Relaxed surfaces of Sb2Sn2Na2BrRb2Cl (R3m)

Miller indices refer to the conventional cell with roughly a = 4.3 Å, c = 61.3 Å. A slab's termination, or an adsorbate's site, needn't be the most stable one. Unless it was free, the lattice is the bulk crystal's, which may come from another functional.

A (0001) slab (2 Br, 2 Cl, 4 Na, 4 Rb, 4 Sb and 4 Sn atoms), relaxed in r2SCAN with the first 10 atoms held:
20
Lattice="4.3673 0 0 0 7.5644 0 0 0 36.2847" pbc="T T F"
Sb 0 0 14.141
Sb 2.184 3.782 14.141
Sn 0 2.521 15.579
Sn 2.184 6.304 15.579
Na 2.184 1.261 17.97
Na 0 5.043 17.97
Br 0 0 19.541
Br 2.184 3.782 19.541
Rb 0 2.521 21.842
Rb 2.184 6.304 21.842
Na 0 0.068 8.423
Cl 2.184 6.432 9.275
Cl 0 2.398 9.477
Rb 0 4.97 11.339
Rb 2.184 1.296 11.525
Sb 2.184 1.24 24.482
Sb 0 5.081 24.626
Sn 2.184 3.747 25.948
Sn 0 0.048 26.015
Na 0 2.558 27.827

A (11-20) slab (5 Br, 5 Cl, 10 Na, 10 Rb, 10 Sb and 10 Sn atoms), relaxed in r2SCAN with the first 10 atoms held:
50
Lattice="7.5644 0 0 2.5215 20.3847 0 0 0 24.6347" pbc="T T F"
Sb 0 0.002 12.317
Sn 2.521 1.44 12.317
Na 5.043 3.831 12.317
Br 7.564 5.401 12.317
Rb 2.521 7.703 12.317
Sb 5.043 10.364 12.317
Sn 7.564 11.802 12.317
Na 2.521 14.196 12.317
Cl 5.043 15.603 12.317
Rb 7.564 17.726 12.317
Rb 2.525 7.999 7.452
Sn 7.619 10.983 7.541
Sn 2.62 0.764 7.558
Rb 7.543 18.024 7.565
Sb 7.441 0.769 7.716
Sb 4.885 11.072 7.71
Br 7.691 5.59 7.897
Na 5.609 3.718 8.134
Cl 5.243 15.805 8.189
Na 3.156 14.17 8.339
Br 3.803 5.404 9.852
Rb 6.219 7.844 9.895
Cl 8.884 15.663 9.927
Rb 3.699 17.963 9.929
Na 1.241 3.946 10.028
Sb 3.786 0.097 10.104
Sb 8.804 10.431 10.109
Sn 6.316 1.485 10.244
Sn 3.774 11.815 10.237
Na 6.368 14.292 10.164
Sn 6.316 1.485 14.391
Sn 3.774 11.815 14.397
Sb 3.786 0.097 14.531
Sb 8.804 10.431 14.526
Na 6.368 14.292 14.47
Na 1.241 3.946 14.607
Rb 6.219 7.844 14.739
Cl 8.884 15.663 14.708
Rb 3.699 17.963 14.706
Br 3.803 5.404 14.782
Na 3.156 14.17 16.296
Cl 5.243 15.805 16.446
Na 5.609 3.718 16.5
Br 7.691 5.59 16.738
Sb 7.441 0.769 16.919
Sb 4.885 11.072 16.925
Sn 2.62 0.764 17.077
Sn 7.619 10.983 17.094
Rb 7.543 18.024 17.069
Rb 2.525 7.999 17.182

A (0001) slab (1 Br, 1 Cl, 2 Na, 2 Rb, 2 Sb and 2 Sn atoms), relaxed in r2SCAN with the first 4 atoms held:
10
Lattice="4.3673 0 0 -2.1837 3.7822 0 0 0 33.8907" pbc="T T F"
Sb 0 0 14.141
Sn 0 2.521 15.579
Na 2.184 1.261 17.97
Br 0 0 19.541
Na 0 0 7.99
Cl 0 2.521 9.295
Rb 2.184 1.261 11.537
Rb 0 2.521 21.909
Sb 2.184 1.261 24.5
Sn 0 0 25.9

A (10-14) slab (3 Br, 3 Cl, 6 Na, 6 Rb, 6 Sb and 6 Sn atoms), relaxed in r2SCAN with the first 10 atoms held:
30
Lattice="4.3673 0 0 0 20.9992 0 0 0 26.3063" pbc="T T F"
Na 2.184 12.266 11.622
Na 2.184 1.6 11.663
Br 0 3.427 12.51
Cl 0 13.936 12.507
Rb 2.184 5.964 13.181
Rb 2.184 16.299 13.221
Sb 0 8.85 13.765
Sb 0 19.185 13.806
Sn 2.184 10.548 14.644
Sn 2.184 20.883 14.685
Na 0 0.565 8.515
Br 2.184 2.473 8.684
Na 0 11.473 8.652
Cl 2.184 13.133 8.884
Rb 0 5.124 9.301
Rb 0 15.66 9.426
Sb 2.184 8.119 9.843
Sb 2.184 18.637 9.828
Sn 0 9.58 10.993
Sn 0 20.03 11.086
Na 0 13.387 15.121
Na 0 2.782 15.242
Cl 2.184 14.866 16.007
Br 2.184 4.406 16.169
Rb 0 6.695 17.147
Rb 0 16.895 17.156
Sn 0 0.553 17.428
Sn 0 11.304 17.423
Sb 2.184 9.491 17.489
Sb 2.184 19.737 17.498

A (1 0 -1 10) slab (4 Br, 4 Cl, 8 Na, 8 Rb, 8 Sb and 8 Sn atoms), relaxed in r2SCAN with the first 20 atoms held:
40
Lattice="4.3673 0 0 0 23.9684 0 0 0 26.0161" pbc="T T F"
Sb 2.184 4.173 11.167
Na 2.184 8.757 11.296
Sb 0 16.012 11.256
Na 0 20.595 11.386
Rb 0 1.246 11.494
Sn 0 6.058 11.483
Cl 0 10.618 11.628
Rb 2.184 13.086 11.584
Sn 2.184 17.898 11.572
Br 2.184 22.594 11.633
Sb 0 6.162 14.383
Na 0 10.747 14.513
Sb 2.184 18.002 14.473
Na 2.184 22.585 14.603
Rb 2.184 3.236 14.711
Sn 2.184 8.048 14.7
Br 0 0.615 14.849
Cl 2.184 12.607 14.844
Rb 0 15.075 14.8
Sn 0 19.888 14.789
Sb 0 2.067 7.866
Sb 2.184 13.914 7.94
Rb 2.184 23.041 8.013
Rb 0 10.964 8.136
Sn 2.184 3.844 8.23
Sn 0 15.679 8.323
Na 0 6.71 8.352
Na 2.184 18.441 8.356
Br 0 20.417 8.37
Cl 2.184 8.517 8.465
Sn 0 9.708 17.56
Na 2.184 12.558 17.559
Na 0 0.472 17.696
Sb 2.184 7.907 17.693
Sn 2.184 21.537 17.654
Sb 0 19.731 17.783
Cl 0 14.324 17.981
Br 2.184 2.401 18.119
Rb 0 5.031 18.138
Rb 2.184 16.811 18.169

A (10-17) slab (3 Br, 3 Cl, 6 Na, 6 Rb, 6 Sb and 6 Sn atoms), relaxed in r2SCAN with the first 12 atoms held:
30
Lattice="4.3673 0 0 -2.1837 22.2131 0 0 0 26.1057" pbc="T T F"
Sn 0 21.03 11.214
Na 0 1.512 11.421
Br 2.184 3.454 11.954
Rb 0 6.067 12.196
Sb 2.184 9.01 12.296
Sn 0 10.83 12.882
Na 2.184 13.528 13.088
Cl 0 15.321 13.686
Rb 2.184 17.769 13.999
Sb 0 20.712 14.099
Sn 0 0.32 14.685
Na 2.184 3.015 14.892
Br 0 1.788 8.319
Na 0 22.092 8.418
Rb 2.184 4.479 8.462
Sb 0 7.472 8.753
Sn 2.184 9.2 9.343
Na 0 12.067 9.879
Cl 2.184 13.843 10.272
Rb 0 16.386 10.312
Sb 2.184 19.415 10.283
Br 0 4.887 15.47
Rb 2.184 7.435 15.889
Sb 0 10.347 15.866
Sn 2.184 12.144 15.998
Na 0 15.034 16.389
Cl 2.184 16.736 17.061
Sb 0 0.178 17.585
Rb 0 19.229 17.555
Sn 2.184 0.891 19.222

A (10-17) slab (3 Br, 3 Cl, 6 Na, 6 Rb, 6 Sb and 6 Sn atoms), relaxed in r2SCAN with the first 12 atoms held:
30
Lattice="4.3673 0 0 -2.1837 22.2131 0 0 0 26.1057" pbc="T T F"
Sn 0 21.03 11.214
Na 0 1.512 11.421
Br 2.184 3.454 11.954
Rb 0 6.067 12.196
Sb 2.184 9.01 12.296
Sn 0 10.83 12.882
Na 2.184 13.528 13.088
Cl 0 15.321 13.686
Rb 2.184 17.769 13.999
Sb 0 20.712 14.099
Sn 0 0.32 14.685
Na 2.184 3.015 14.892
Br 0 1.845 8.337
Na 0 22.158 8.434
Rb 2.184 4.553 8.499
Sb 0 7.558 8.817
Sn 2.184 9.331 9.343
Na 0 12.108 9.875
Cl 2.184 13.893 10.285
Rb 0 16.397 10.311
Sb 2.184 19.437 10.252
Br 0 4.88 15.47
Rb 2.184 7.424 15.885
Sb 0 10.34 15.855
Sn 2.184 12.144 16.005
Na 0 15.017 16.384
Cl 2.184 16.731 17.058
Sb 0 0.181 17.584
Rb 0 19.213 17.562
Sn 2.184 0.813 19.251
